Relaxed surfaces of Tl3GaTe4 (I-42m)

Miller indices refer to the conventional cell with roughly a = 8.5 Å, c = 7.1 Å. A slab's termination, or an adsorbate's site, needn't be the most stable one. Unless it was free, the lattice is the bulk crystal's, which may come from another functional.

A (110) slab (3 Ga, 12 Te and 9 Tl atoms), relaxed in r2SCAN+rVV10:
24
Lattice="6.9691 0 0 -3.3328 6.1205 0 0 0 32.3743" pbc="T T F"
Tl -0.657 4.777 7.572
Te 0.717 1.361 8.066
Tl 1.852 2.987 10.138
Ga 6.94 0.009 10.2
Te 4.647 3.678 10.168
Te 0.975 5.757 10.228
Te 0.824 1.387 12.312
Tl 4.402 1.531 13.195
Tl -0.759 4.585 13.192
Te 2.632 4.426 14.063
Te 2.829 0.585 16.187
Te -0.832 2.73 16.187
Ga 1.812 3.045 16.187
Tl 3.646 6.093 16.187
Te 2.632 4.426 18.311
Tl 4.402 1.531 19.179
Tl -0.759 4.585 19.182
Te 0.824 1.387 20.062
Te 0.975 5.757 22.146
Ga 6.94 0.009 22.174
Tl 1.852 2.987 22.237
Te 4.647 3.678 22.207
Te 0.717 1.361 24.309
Tl -0.657 4.777 24.802

A (110) slab (3 Ga, 12 Te and 9 Tl atoms), relaxed in r2SCAN+rVV10 with the first 11 atoms held:
24
Lattice="6.9691 0 0 -3.3328 6.1205 0 0 0 31.501" pbc="T T F"
Te 0.821 1.382 12.318
Tl 4.394 1.53 13.191
Tl -0.757 4.59 13.191
Te 2.639 4.443 14.065
Tl 0 0 16.187
Te 2.822 0.594 16.187
Te -0.828 2.762 16.187
Ga 1.818 3.06 16.187
Te 2.639 4.443 18.31
Tl 4.394 1.53 19.183
Tl -0.757 4.59 19.183
Tl 4.41 1.915 7.495
Tl -0.427 4.789 7.495
Te 0.912 1.534 7.898
Te 4.844 3.895 10.044
Te 1.104 6.116 10.044
Ga 0.127 0.214 10.059
Tl 1.909 3.213 10.292
Te 0.831 1.399 19.877
Te 4.605 3.609 22.029
Te 0.968 5.77 22.029
Ga 3.61 6.077 21.964
Tl 1.789 3.011 22.174
Te 0.74 1.246 24.087

A (100) slab (3 Ga, 12 Te and 9 Tl atoms), relaxed in r2SCAN+rVV10:
24
Lattice="7.1193 0 0 0 8.4732 0 0 0 25.8747" pbc="T T F"
Te 1.99 1.504 7.212
Te 5.129 6.97 7.212
Tl 0 0 8.571
Ga 3.56 0 8.695
Tl 0 4.237 8.821
Tl 3.56 4.237 8.885
Te 5.206 1.494 10.204
Te 1.913 6.979 10.204
Te 1.599 2.742 11.424
Te 5.521 5.731 11.424
Tl 0 0 12.937
Tl 3.56 0 12.937
Ga 0 4.237 12.937
Tl 3.56 4.237 12.937
Te 5.521 2.742 14.45
Te 1.599 5.731 14.45
Te 1.913 1.494 15.671
Te 5.206 6.979 15.671
Tl 3.56 4.237 16.99
Tl 0 4.237 17.053
Ga 3.56 0 17.179
Tl 0 0 17.304
Te 5.129 1.504 18.662
Te 1.99 6.97 18.662

A (310) slab (4 Ga, 16 Te and 12 Tl atoms), relaxed in r2SCAN+rVV10 with the first 12 atoms held:
32
Lattice="7.1193 0 0 -3.5596 13.3973 0 0 0 26.235" pbc="T T F"
Te -1.608 7.089 10.997
Ga 0 0 11.778
Tl 3.56 0 11.778
Te 1.952 6.308 12.559
Te 1.608 1.898 12.727
Tl 0 9.378 13.118
Tl 3.56 9.378 13.118
Te 5.168 3.461 13.508
Te 1.952 12.448 13.676
Tl 0 5.359 14.457
Ga 3.56 5.359 14.457
Te -1.608 11.667 15.238
Te -1.608 8.924 7.172
Tl 3.42 11.722 8.031
Te 1.557 6.065 8.056
Tl -0.13 11.784 8.087
Tl 3.566 7.828 9.003
Ga -0.014 7.927 9.025
Te 5.547 0.877 9.81
Te 1.627 9.828 9.993
Tl 0.067 4.162 10.627
Tl 3.619 4.082 10.677
Te -1.961 11.48 10.786
Te 5.167 7.237 15.352
Tl 3.517 1.238 15.7
Tl -0.023 0.98 15.89
Te 1.66 8.831 16.043
Te 1.96 4.358 16.268
Ga 0.074 10.705 17.097
Tl 3.61 10.539 17.303
Te 1.688 12.595 18.008
Te -1.433 9.803 18.992

A (321) slab (5 Ga, 20 Te and 15 Tl atoms), relaxed in r2SCAN+rVV10 with the first 16 atoms held:
40
Lattice="6.9691 0 0 2.1217 16.4325 0 0 0 25.0474" pbc="T T F"
Te 8.276 15.655 10.58
Tl 4.394 6.886 10.796
Tl 5.454 15.102 10.796
Te 5.972 3.58 11.153
Te 7.79 7.067 11.663
Tl 2.575 4.037 11.912
Ga 3.636 12.253 11.912
Te 7.959 11.975 12.021
Te 4.64 9.956 12.811
Tl 0.757 1.187 13.028
Tl 1.818 9.403 13.028
Te 4.458 14.314 13.384
Te 4.154 1.368 13.895
Ga 6.969 6.554 14.144
Tl 8.03 14.77 14.144
Te 4.323 6.276 14.252
Te 5.828 1.988 7.199
Te 6.128 6.91 7.623
Tl 2.957 15.891 7.675
Ga 1.642 7.216 8.229
Te 2.811 4.92 8.346
Tl 6.972 4.267 8.485
Tl 8.227 12.475 8.749
Te 2.75 9.395 8.772
Te 4.481 12.734 9.451
Ga 5.137 1.541 9.677
Tl 6.322 9.618 9.73
Te 2.491 1.239 9.822
Te 1.005 4.274 15.028
Tl 5.176 3.647 15.316
Tl 6.14 11.976 15.293
Te 7.773 8.621 15.621
Tl 4.168 9.111 16.156
Te 2.508 12.024 16.223
Ga 3.294 0.911 16.405
Te 0.665 0.616 16.533
Tl 3.731 14.401 16.809
Tl 2.698 5.799 17.262
Te 6.449 15.059 17.275
Te 4.161 2.936 17.863
